Relaxed structures: amorphous SiO2/HfO2 with an oxide layer of 75% Ge and 25% Ho

Each slab has the added oxide between SiO2 below and HfO2 above. Learned potentials melted, quenched and relaxed it. DFT then relaxed only its middle, for up to 12 steps.

A slab (Ge6Hf24Ho2O111Si24), relaxed in r2SCAN:
167
Lattice="10.5 0 0 0 10.5 0 0 0 29" pbc="T T F"
O 6.931 1.698 5.133
O 6.355 4.455 5.363
O 7.755 9.486 5.358
O 8.863 3.273 5.482
O 6.727 7.056 5.633
O 9.401 7.14 5.721
Si 7.271 3.165 5.777
Si 6.895 0.259 5.935
O 5.298 10.439 5.937
O 0.881 2.665 5.971
O 4.234 6.1 6.048
Si 8.002 7.991 6.019
Si 5.842 5.8 6.178
O 1.516 6.285 6.186
O 3.029 1.208 6.555
Si 10.006 3.238 6.62
O 3.01 3.944 6.578
Si 10.464 6.344 6.727
Si 2.876 5.554 6.771
Si 2.219 2.569 6.889
Si 4.367 0.51 7.141
O 10.113 4.796 7.066
O 7.133 3.147 7.39
O 7.339 0.576 7.494
O 8.03 8.326 7.604
O 6.109 5.636 7.766
O 9.803 2.257 7.938
O 5.075 1.674 8.043
O 4.183 9.731 8.103
O 10.271 7.116 8.15
Si 6.678 1.872 8.261
O 2.779 5.827 8.371
O 1.797 2.549 8.469
Si 8.895 7.682 8.809
Si 0.377 2.034 9.147
Si 6.249 6.523 9.124
O 5.872 8.11 9.103
Si 4.525 8.921 9.421
O 7.853 6.564 9.469
O 10.489 0.571 9.787
O 7.12 2.173 9.807
Si 3.404 6.289 9.802
O 3.332 7.925 9.803
O 9.322 8.748 9.893
O 5.009 5.909 10.002
O 0.567 2.925 10.522
O 4.699 9.968 10.646
O 2.529 1.075 10.75
Si 9.912 9.911 10.795
O 2.493 5.764 10.967
Si 7.046 2.886 11.289
O 5.539 3.536 11.405
Si 1.68 2.251 11.495
Si 3.669 0.253 11.581
O 8.113 4.046 11.641
O 0.579 9.274 11.738
O 8.691 10.356 11.746
O 2.809 3.356 12.035
O 9.801 6.013 12.212
O 4.488 1.374 12.382
Si 4.395 2.984 12.373
O 7.228 1.805 12.472
Ho 1.291 5.574 12.598
O 2.948 9.836 12.686
O 0.93 1.645 12.781
Si 9.009 4.758 12.825
Si 7.764 0.364 12.962
Si 1.497 9.23 13.055
O 10.297 3.82 13.309
O 6.444 9.956 13.324
O 2.005 7.657 13.434
O 4.721 3.347 13.93
O 4.687 6.306 14.005
Ge 1.004 2.7 14.246
O 8.113 5.102 14.158
O 8.644 0.471 14.315
O 0.77 9.78 14.382
Ge 3.51 7.433 14.464
O 2.568 1.83 14.642
O 1.778 4.366 14.65
Ge 5.637 9.923 14.894
Si 4.044 2.263 15.03
O 4.149 8.944 15.079
Ge 10.078 0.245 15.267
O 5.056 1.032 15.297
O 0.06 1.955 15.558
Ho 5.51 5.037 15.618
O 10.223 6.005 15.673
O 2.697 6.637 15.841
Ge 8.495 5.296 15.941
O 6.842 9.287 15.949
Ge 1.371 5.484 15.978
O 3.999 3.338 16.233
O 7.292 3.824 16.184
O 7.208 6.455 16.387
O 9.84 9.9 16.75
O 1.578 4.668 17.529
Hf 6.877 8.297 17.634
O 9.084 4.759 17.676
O 5.112 7.171 17.843
O 5.352 4.551 17.892
O 5.167 9.658 17.94
O 1.956 9.822 17.897
O 8.862 2.127 18.031
O 5.428 2.01 18.08
O 1.856 2.185 18.074
Hf 7.081 3.291 18.137
O 1.743 7.32 18.056
O 8.865 7.642 18.07
Hf 0.166 8.639 18.128
Hf 3.696 3.199 18.244
Hf 0.076 3.253 18.289
Hf 3.531 8.57 18.364
O 7.352 9.951 19.032
Hf 5.427 0.514 19.425
Hf 1.881 0.649 19.45
Hf 5.345 5.901 19.431
Hf 8.823 6.061 19.407
Hf 8.804 0.715 19.5
O 3.452 4.729 19.533
Hf 1.758 5.905 19.482
O 10.49 10.013 19.548
O 7.207 4.713 19.559
O 0.091 4.694 19.685
O 6.994 7.205 19.822
O 3.58 9.951 19.84
O 3.636 1.934 19.897
O 0.111 2.005 19.93
O 0.07 7.249 19.934
O 3.581 7.224 19.937
O 7.107 1.903 19.957
O 1.833 0.82 21.582
O 5.336 0.82 21.581
O 8.831 0.814 21.579
O 1.828 6.069 21.579
O 5.334 6.071 21.576
O 8.837 6.064 21.577
O 1.834 3.345 21.77
O 5.333 3.346 21.767
O 8.833 3.34 21.773
O 1.834 8.595 21.771
O 5.333 8.597 21.768
O 8.835 8.591 21.77
Hf 0.084 2.226 22.062
Hf 3.583 2.229 22.062
Hf 7.082 2.227 22.063
Hf 0.083 7.475 22.063
Hf 3.582 7.481 22.06
Hf 7.082 7.478 22.058
Hf 1.833 4.812 23.161
Hf 5.334 4.813 23.158
Hf 8.834 4.812 23.162
Hf 1.834 10.062 23.163
Hf 5.334 10.063 23.162
Hf 8.834 10.06 23.162
O 0.081 0.852 23.534
O 3.584 0.854 23.533
O 7.084 0.854 23.537
O 0.081 6.102 23.538
O 3.582 6.104 23.529
O 7.083 6.105 23.529
O 0.085 3.661 23.588
O 3.584 3.663 23.588
O 7.08 3.664 23.588
O 0.084 8.911 23.59
O 3.585 8.912 23.589
O 7.082 8.912 23.585

A slab (Ge6Hf24Ho2O111Si24), relaxed in r2SCAN:
167
Lattice="10.5 0 0 0 10.5 0 0 0 29" pbc="T T F"
O 0.493 5.216 5.021
O 2.573 7.153 5.208
O 10.473 7.84 5.463
O 10.097 2.412 5.624
Si 1.056 6.641 5.646
O 5.292 7.533 5.728
O 3.752 9.564 5.761
O 7.954 8.522 5.874
Si 0.107 3.94 6.013
O 7.368 5.939 6.088
Si 3.743 7.962 6.061
O 5.491 1.182 6.227
Si 6.806 7.455 6.344
Si 9.496 8.738 6.416
O 10.063 10.273 6.351
O 2.925 1.389 6.499
Si 4.159 0.345 6.653
Si 9.605 1.288 6.732
O 1.523 3.655 6.717
O 8.011 1.134 6.761
O 6.892 3.44 6.881
O 9.396 4.462 6.95
Si 7.82 4.749 7.114
Si 6.64 1.864 7.158
O 1.114 6.364 7.238
Si 2.595 2.684 7.39
O 3.295 7.754 7.625
O 3.906 3.559 7.709
O 6.683 7.696 7.956
O 9.544 8.254 7.977
O 10.08 1.79 8.226
O 5.128 5.672 8.177
O 4.412 10.347 8.189
Si 2.109 6.927 8.37
O 7.615 5.301 8.632
O 6.284 1.548 8.723
O 2.072 2.208 8.826
Si 4.027 4.717 8.83
Si 6.416 6.373 8.84
O 2.701 5.597 9.069
Si 0.703 1.358 9.303
Si 10.37 8.726 9.306
O 0.565 10.21 9.303
Si 5.517 0.254 9.383
O 1.183 7.753 9.423
O 6.674 9.666 9.854
O 4.592 4.317 10.281
O 6.599 7.048 10.331
O 9.126 8.52 10.392
Si 7.461 8.479 10.643
O 4.724 0.61 10.733
O 0.265 1.805 10.767
O 1.116 4.352 11.516
Si 4.083 4.716 11.763
O 3.071 5.981 11.781
Ge 0.261 2.948 12.069
Si 4.322 0.136 12.256
O 2.677 0.296 12.271
O 9.112 3.45 12.328
Si 1.556 5.677 12.345
O 0.552 6.886 12.259
O 7.476 8.404 12.262
O 3.618 3.305 12.441
O 4.76 9.146 12.618
O 5.261 5.076 12.827
O 0.039 10.223 13.136
Ho 5.747 7.323 13.205
Ho 9.324 7.541 13.2
O 5.079 1.236 13.302
Si 1.498 0.52 13.356
O 1.082 2.102 13.364
O 7.916 5.899 13.433
Ge 5.005 3.116 13.517
Ge 8.253 4.2 13.676
O 6.798 3.134 13.797
O 7.953 0.594 13.857
O 1.768 5.19 13.908
Si 9.382 0.036 14.305
O 2.14 10.45 14.735
O 2.295 7.759 14.926
O 9.105 9.018 14.887
O 9.284 3.96 15.046
Hf 6.567 1.264 15.091
O 4.628 2.943 15.22
Ge 1.498 6.221 15.27
O 10.304 6.751 15.299
O 5.508 7.627 15.264
O 10.051 0.967 15.395
Si 2.295 9.188 15.726
O 6.101 10.097 16.003
Si 5.245 8.767 16.348
O 7.691 2.119 16.386
Hf 9.611 2.594 16.441
O 3.699 9.293 16.498
Hf 9.828 8.195 16.635
O 1.466 2.583 16.668
O 2.102 5.365 16.664
Hf 3.438 3.349 16.816
O 1.04 9.191 16.788
O 4.131 1.804 17.836
O 4.617 4.58 17.813
O 5.569 8.314 17.939
O 8.262 8.302 17.898
O 0.024 7.006 18.109
O 9.851 1.146 18.173
O 10.153 3.856 18.162
O 2.568 7.663 18.541
Hf 1.169 2.128 18.587
Hf 1.628 5.743 18.7
O 2.168 0.437 18.761
O 6.613 0.386 18.791
O 2.426 3.725 18.949
Ge 6.994 9.161 18.897
Ge 2.006 9.247 19.167
Hf 4.679 0.721 19.389
Hf 4.423 4.271 19.749
O 8.281 5.929 19.768
Hf 4.401 7.492 19.786
Hf 9.431 7.5 19.799
Hf 8.938 0.944 19.929
Hf 9.194 4.197 19.906
O 7.995 2.625 19.982
O 3.555 9.404 20.022
O 8.435 9.386 20.049
O 3.117 5.861 20.057
O 0.57 9.031 20.144
O 5.188 2.389 20.269
O 0.331 5.758 20.282
O 5.597 5.85 20.255
O 5.901 8.9 20.3
O 0.139 2.282 20.351
O 4.442 0.561 21.933
O 9.692 0.558 21.929
O 4.442 4.064 21.936
O 9.694 4.059 21.925
O 4.441 7.561 21.936
O 9.691 7.558 21.926
O 1.722 0.557 22.133
O 6.972 0.557 22.119
O 1.723 4.056 22.13
O 6.972 4.057 22.121
O 1.722 7.559 22.131
O 6.969 7.555 22.127
Hf 0.609 2.307 22.415
Hf 5.857 2.306 22.411
Hf 0.61 5.807 22.411
Hf 5.855 5.805 22.419
Hf 0.608 9.306 22.414
Hf 5.857 9.307 22.413
Hf 3.196 0.557 23.521
Hf 8.443 0.555 23.511
Hf 3.195 4.057 23.522
Hf 8.445 4.054 23.51
Hf 3.195 7.557 23.523
Hf 8.446 7.553 23.512
O 2.049 2.307 23.947
O 4.492 2.31 23.887
O 7.299 2.304 23.934
O 9.74 2.309 23.885
O 2.049 5.808 23.942
O 4.492 5.808 23.897
O 7.299 5.803 23.94
O 9.741 5.804 23.882
O 2.05 9.308 23.946
O 4.494 9.309 23.892
O 7.3 9.308 23.935
O 9.741 9.303 23.886

A slab (Ge6Hf24Ho2O111Si24), relaxed in r2SCAN:
167
Lattice="10.5 0 0 0 10.5 0 0 0 29" pbc="T T F"
O 1.396 0.926 5.23
O 4.021 1.155 5.272
O 2.792 8.955 5.277
O 6.609 2.054 5.426
O 0.823 3.657 5.536
Si 2.76 0.124 5.69
O 9.337 1.757 5.677
O 4.261 6.503 5.727
O 4.731 3.863 5.8
Si 0.438 2.083 5.92
Si 5.057 2.26 5.958
O 1.676 6.366 6.125
Si 2.963 7.455 6.108
O 9.622 5.495 6.337
Si 7.914 2.068 6.431
Si 0.707 5.04 6.474
Si 5.08 5.308 6.525
O 6.716 5.609 6.538
O 8.079 3.522 7.135
Si 8.201 5.135 7.107
O 2.84 0.066 7.309
O 0.707 1.94 7.502
O 7.493 1.018 7.621
O 5.08 1.998 7.571
O 3.342 8.028 7.585
O 5.368 9.921 7.884
O 1.086 4.467 7.986
O 4.499 5.243 8.055
Si 3.788 9.513 8.078
Si 6.01 0.874 8.3
O 8.447 5.785 8.564
Si 0.792 3.009 8.705
O 8.572 8.375 9.446
O 2.173 2.602 9.534
Si 3.961 5.54 9.557
O 0.024 6.719 9.63
O 10.057 2.902 9.727
O 2.373 5.803 9.687
Si 8.932 6.804 9.706
O 3.667 9.648 9.678
O 5.777 1.137 9.859
O 9.7 0.278 10.159
O 4.609 6.905 10.217
O 4.144 4.181 10.439
Si 1.306 6.648 10.55
Si 8.833 9.478 10.618
Si 9.452 1.788 10.729
Ge 3.646 8.298 10.745
O 1.926 8.102 10.824
O 7.881 2.126 10.859
Si 2.96 3.128 10.859
Si 6.737 1.019 11.134
O 7.4 10.057 11.106
O 8.436 6.419 11.213
O 1.735 3.71 11.701
O 3.657 2.116 11.932
O 9.499 8.683 11.867
O 0.989 6.107 12.026
O 9.976 1.807 12.264
O 4.137 8.818 12.319
O 5.995 1.233 12.535
Si 8.707 7.387 12.522
Si 1.167 4.709 12.805
O 7.266 8.009 13.029
Si 4.703 2.004 13.166
O 10.264 4.254 13.409
Ge 9.424 2.778 13.607
O 7.811 3.467 13.65
O 5.244 3.421 13.797
O 9.364 6.793 13.835
Si 4.075 8.326 13.83
O 2.18 4.738 14.045
O 4.164 6.804 14.199
O 4.211 1.175 14.464
Si 7.073 8.612 14.513
O 5.458 9.055 14.511
Si 6.586 3.519 14.703
O 3.017 9.15 14.779
O 7.835 9.97 14.909
O 9.627 1.809 15.031
O 1.307 6.929 15.606
Ge 1.761 5.242 15.656
O 7.188 7.496 15.698
O 6.763 2.335 15.805
O 6.575 4.734 15.798
Ho 9.346 6.571 15.908
Hf 4.614 10.389 15.898
Hf 8.199 1.005 16.132
Ho 5.136 6.377 16.055
O 0.179 4.633 16.261
Hf 1.589 8.849 16.275
O 3.284 4.856 16.455
O 10.105 8.555 16.471
O 6.186 0.264 17.107
O 4.939 8.376 17.223
O 3.14 10.239 17.188
O 8.654 2.573 17.707
O 8.539 5.233 17.821
O 0.791 10.201 17.763
O 1.566 2.59 17.854
O 5.008 2.786 17.89
Hf 6.778 3.844 17.92
O 2.267 7.877 17.864
O 8.599 10.416 17.854
O 5.302 5.434 18.035
Hf 3.204 3.742 18.246
Hf 10.35 3.808 18.191
O 8.459 8.005 18.256
Hf 6.695 9.117 18.294
Ge 9.934 9.052 18.302
O 1.559 5.088 18.377
Ge 3.601 8.927 18.573
O 4.964 9.857 19.201
Hf 1.488 0.957 19.288
O 0.016 7.508 19.286
Hf 8.612 1.21 19.505
Hf 5.172 1.313 19.451
O 6.896 2.363 19.511
Hf 8.522 6.366 19.495
Hf 1.808 6.608 19.527
O 3.297 2.016 19.604
O 3.778 7.369 19.649
O 6.52 7.397 19.567
O 10.357 2.217 19.653
Ge 5.191 6.166 19.698
O 2.657 9.829 19.849
O 3.568 4.912 19.935
O 6.793 4.937 19.89
O 10.041 4.928 19.928
O 10.102 10.111 19.915
O 7.093 10.266 19.934
O 1.541 0.822 21.572
O 5.051 0.822 21.574
O 8.541 0.823 21.575
O 1.546 6.073 21.572
O 5.049 6.071 21.573
O 8.543 6.073 21.573
O 1.546 3.542 21.761
O 5.048 3.541 21.763
O 8.55 3.542 21.765
O 1.541 8.793 21.775
O 5.045 8.793 21.772
O 8.54 8.791 21.774
Hf 3.297 4.656 22.05
Hf 6.798 4.659 22.05
Hf 10.297 4.657 22.051
Hf 3.293 9.904 22.056
Hf 6.793 9.909 22.061
Hf 10.29 9.905 22.058
Hf 1.544 2.07 23.155
Hf 5.045 2.07 23.157
Hf 8.546 2.071 23.159
Hf 1.542 7.316 23.161
Hf 5.044 7.317 23.161
Hf 8.54 7.317 23.162
O 3.294 0.77 23.528
O 6.794 0.774 23.538
O 10.291 0.771 23.531
O 3.293 6.017 23.528
O 6.794 6.019 23.532
O 10.294 6.019 23.53
O 3.294 3.212 23.575
O 6.796 3.217 23.576
O 10.298 3.215 23.581
O 3.293 8.46 23.584
O 6.791 8.464 23.59
O 10.289 8.461 23.586

A slab (Ge6Hf24Ho2O111Si24), relaxed in r2SCAN:
167
Lattice="10.5 0 0 0 10.5 0 0 0 29" pbc="T T F"
O 1.267 0.123 5.176
O 2.345 2.781 5.348
O 0.49 7.967 5.28
O 6.557 0.323 5.37
O 9.202 10.196 5.417
O 3.813 0.568 5.488
O 9.549 5.747 5.668
Si 0.176 9.542 5.748
Si 2.338 1.19 5.805
O 1.743 5.409 5.833
O 5.148 8.707 5.777
O 7.135 4.186 5.994
Si 5.132 10.328 6.033
O 4.388 4.452 6.061
Si 0.481 6.482 6.066
O 7.004 6.656 6.089
Si 2.765 4.144 6.203
Si 7.849 10.387 6.301
Si 8.097 5.47 6.369
Si 6.256 7.944 6.708
Si 5.749 4.013 6.884
O 7.51 8.94 6.972
O 1.971 1.234 7.389
O 5.652 2.505 7.438
O 0.181 9.492 7.362
O 7.8 0.941 7.562
O 0.517 6.892 7.64
O 5.297 0.058 7.659
O 2.685 3.723 7.773
O 8.501 5.274 7.945
O 5.387 7.601 8.039
Si 6.307 1.23 8.21
O 5.978 4.854 8.275
Si 0.326 8.301 8.43
Si 2.272 2.344 8.518
Si 7.373 5.069 9.101
O 1.655 8.62 9.336
O 0.908 2.563 9.39
O 9.587 8.22 9.447
O 3.462 2.104 9.563
Si 5.572 7.242 9.618
O 6.255 1.211 9.808
O 6.94 6.38 9.931
O 7.881 3.883 10.066
O 4.157 6.576 10.079
O 5.843 8.499 10.603
O 2.44 0.226 10.801
Si 1.874 9.243 10.825
Si 0.563 2.993 10.911
Si 3.094 1.636 11.077
O 0.2 4.54 11.113
Si 9.641 8.346 11.07
Si 6.012 1.277 11.405
O 9.652 2.312 11.352
Si 8.296 3.222 11.494
Si 3.405 6.866 11.495
O 8.291 9.064 11.503
O 0.411 9.262 11.527
O 3 8.427 11.627
O 2.011 6.103 11.707
O 9.906 6.905 11.732
O 4.532 1.897 11.805
O 1.963 2.634 11.758
Si 6.733 8.92 11.898
O 7.096 2.275 11.987
Si 0.482 5.767 12.138
O 6.147 10.399 12.194
O 4.502 6.504 12.603
O 8.322 4.308 12.69
O 6.749 7.979 13.2
O 2.914 0.793 13.601
O 0.337 5.454 13.695
O 5.617 4.379 13.811
Ho 3.579 2.869 14.044
Si 4.554 5.669 13.99
Ge 7.35 4.129 14.155
O 3.181 4.946 14.239
O 4.918 9.274 14.648
Ge 6.112 8.035 14.844
Ge 3.79 0.042 14.872
O 7.406 2.592 14.898
O 8.156 5.334 15.143
O 4.912 1.456 15.215
Ge 9.971 5.291 15.239
O 5.122 6.615 15.155
O 0.146 0.674 15.469
O 10.176 3.55 15.486
O 2.358 2.862 15.822
O 10.116 6.918 15.912
Ho 0.468 9.108 15.906
O 7.671 0.242 16.047
Ge 6.516 1.514 16.014
Ge 0.716 2.207 15.963
O 7.332 7.952 16.018
O 2.618 10.08 16.079
O 6.329 2.613 17.423
Hf 8.389 6.955 17.429
O 9.478 8.94 17.463
O 9.403 5.047 17.562
O 0.964 2.102 17.742
O 5.839 0.064 17.76
O 4.035 5.17 17.753
O 1.585 5.301 17.784
O 1.509 8.556 17.775
O 3.666 1.63 17.891
O 4.027 8.591 17.865
Hf 7.947 10.261 18.02
O 8.777 1.706 18.086
Hf 2.768 3.473 18.051
O 6.987 5.511 18.145
Hf 8.07 3.619 18.194
Hf 2.92 10.305 18.158
Hf 2.982 6.876 18.264
O 7.266 8.264 18.68
Hf 5.383 1.61 19.213
O 9.604 6.972 19.246
Hf 5.396 5.05 19.282
Hf 0.228 5.216 19.252
Hf 0.147 8.72 19.312
Hf 5.474 8.911 19.284
Hf 10.394 1.686 19.415
O 4.27 3.386 19.503
O 1.506 0.01 19.633
O 4.614 6.92 19.594
O 9.491 10.347 19.589
O 1.606 3.526 19.75
O 9.52 3.568 19.65
O 6.818 3.437 19.786
O 1.69 6.966 19.811
O 4.199 10.458 19.768
O 6.866 0.119 19.858
O 0.49 1.742 21.427
O 5.737 1.748 21.432
O 0.482 5.246 21.431
O 5.734 5.242 21.417
O 0.484 8.736 21.433
O 5.737 8.737 21.426
O 3.015 1.74 21.626
O 8.263 1.744 21.62
O 3.008 5.242 21.619
O 8.261 5.244 21.63
O 3.012 8.74 21.62
O 8.262 8.745 21.633
Hf 1.898 3.491 21.91
Hf 7.147 3.494 21.911
Hf 1.894 6.991 21.914
Hf 7.149 6.993 21.911
Hf 1.899 10.49 21.912
Hf 7.15 10.494 21.916
Hf 4.483 1.741 23.015
Hf 9.734 1.744 23.009
Hf 4.484 5.241 23.002
Hf 9.732 5.243 23.018
Hf 4.483 8.739 23.008
Hf 9.735 8.742 23.02
O 8.588 0 23.444
O 0.527 3.495 23.382
O 3.336 3.493 23.436
O 5.777 3.498 23.383
O 8.585 3.492 23.439
O 0.526 6.994 23.392
O 3.336 6.991 23.435
O 5.776 6.988 23.378
O 8.584 6.994 23.445
O 0.528 10.493 23.383
O 3.337 10.489 23.439
O 5.776 10.491 23.384

A slab (Ge6Hf24Ho2O111Si24), relaxed in r2SCAN:
167
Lattice="10.5 0 0 0 10.5 0 0 0 29" pbc="T T F"
O 7.506 3.908 5.054
O 5.923 6.235 5.244
O 10.264 2.8 5.331
Si 8.931 3.667 5.84
Si 6.281 4.722 5.815
O 4.933 3.802 5.887
O 3.517 6.931 5.873
O 5.306 8.948 5.886
O 1.143 0.468 5.962
O 2.437 2.69 5.968
Si 5.055 7.336 6.109
O 4.754 1.205 6.179
Si 0.943 2.064 6.247
O 9.44 5.187 6.15
O 1.452 8.335 6.368
Si 3.985 2.627 6.516
O 1.377 5.684 6.693
Si 4.836 10.209 6.844
Si 2.263 7.018 6.876
Si 1.723 9.815 6.946
O 8.547 2.899 7.223
O 6.855 5.044 7.304
O 3.308 9.922 7.272
Si 10.419 5.594 7.371
O 5.298 7.05 7.697
O 0.447 2.175 7.816
O 3.798 2.827 8.121
O 10.167 6.987 8.148
O 5.816 10.239 8.15
Si 6.586 6.3 8.289
Si 9.658 3 8.402
O 7.691 7.498 8.354
O 1.031 9.946 8.368
O 2.628 7.058 8.456
O 10.247 4.505 8.554
Si 9.071 7.479 9.219
Si 5.57 0.348 9.637
O 4.051 0.863 9.645
Si 3.502 2.388 9.667
O 9.031 2.584 9.806
O 6.228 5.751 9.767
O 9.59 8.901 9.76
Si 0.629 9.418 9.818
O 6.646 1.531 9.873
O 1.887 2.325 10.011
Si 2.693 7.17 10.034
O 1.707 8.381 10.441
O 9.032 6.479 10.488
O 4.19 7.237 10.608
O 2.075 5.822 10.675
O 0.614 0.137 10.844
Si 7.765 2.252 10.77
O 5.677 9.817 10.844
O 4.127 3.156 10.947
Si 5.532 6.428 11.067
Si 1.489 1.394 11.269
O 7.206 3.522 11.567
O 6.51 7.572 11.658
O 8.385 1.269 11.888
Si 9.331 6.163 12.032
O 2.835 1.114 12.108
O 0.068 5.045 12.153
Si 1.676 5.423 12.154
Si 5.953 8.993 12.186
O 0.4 2.057 12.328
O 5.236 5.383 12.261
Ge 3.542 2.663 12.697
O 2.353 4.078 12.704
O 8.069 5.64 12.846
Si 9.609 1.199 12.902
Ge 6.287 4.141 12.932
O 9.919 7.469 12.867
O 7.111 9.722 13.019
O 4.701 8.822 13.19
O 9.787 10.144 13.316
O 5.13 2.841 13.442
O 1.9 6.508 13.372
Ge 8.388 9.47 14.133
O 9.43 2.123 14.249
Ho 0.709 3.48 14.233
O 2.53 2.286 14.31
Ge 0.481 7.069 14.26
O 6.826 4.365 14.598
Si 4.563 9.302 14.759
O 4.773 0.429 14.877
O 10.186 5.546 14.852
Hf 8.152 5.904 14.95
O 8.217 7.97 15.026
O 3.008 9.314 15.202
O 8.079 0.093 15.483
O 0.551 0.415 15.614
O 0.55 8.12 15.588
Hf 2.673 0.761 15.686
O 5.663 8.535 15.68
Ho 6.078 1.758 15.933
Ge 9.553 1.432 16.038
O 0.425 2.912 16.356
O 8.188 2.583 16.497
O 3.856 2.231 16.668
O 7.84 5.849 16.827
Hf 7.162 8.916 16.99
Hf 0.402 9.2 17.27
O 6.193 0.126 17.466
O 9.558 0.38 17.566
O 2.127 10.457 17.589
O 2.222 4.66 17.834
O 9.761 4.846 17.831
O 5.623 5.064 17.82
O 9.116 8.248 17.831
Ge 0.655 3.776 17.921
Hf 7.617 4.079 17.921
O 6.039 2.652 18.09
Hf 4.151 3.679 18.095
O 0.917 7.583 18.527
O 6.577 8.018 18.572
O 3.885 7.442 18.943
O 0.814 2.402 19.006
Hf 9.487 6.502 19.033
O 8.495 2.884 19.237
Hf 2.353 0.887 19.345
Hf 5.727 0.95 19.271
Hf 2.334 6.332 19.297
Hf 5.594 6.502 19.258
Hf 9.351 1.191 19.411
O 3.879 2.28 19.427
O 7.681 5.502 19.593
O 7.581 0.191 19.811
O 3.995 5.023 19.808
O 0.538 5.355 19.848
O 4.106 10.34 19.793
O 0.568 10.42 19.821
O 9.331 1.149 21.447
O 2.33 1.15 21.446
O 5.831 1.154 21.446
O 2.329 6.398 21.43
O 5.827 6.402 21.429
O 9.333 6.398 21.433
O 2.33 3.868 21.63
O 5.832 3.873 21.633
O 9.334 3.868 21.628
O 2.329 9.123 21.637
O 5.831 9.127 21.64
O 9.329 9.123 21.637
Hf 0.582 4.985 21.912
Hf 4.08 4.984 21.911
Hf 7.584 4.984 21.909
Hf 0.58 10.237 21.928
Hf 4.08 10.237 21.928
Hf 7.582 10.238 21.93
Hf 2.331 2.4 23.028
Hf 5.832 2.402 23.027
Hf 9.333 2.402 23.027
Hf 2.329 7.644 23.019
Hf 5.83 7.645 23.019
Hf 9.33 7.646 23.02
O 0.584 1.103 23.404
O 4.082 1.103 23.403
O 7.582 1.105 23.405
O 0.581 3.547 23.446
O 4.08 3.546 23.444
O 7.584 3.547 23.442
O 0.583 6.349 23.388
O 4.079 6.347 23.387
O 7.579 6.35 23.383
O 0.578 8.79 23.45
O 4.078 8.789 23.448
O 7.581 8.79 23.452
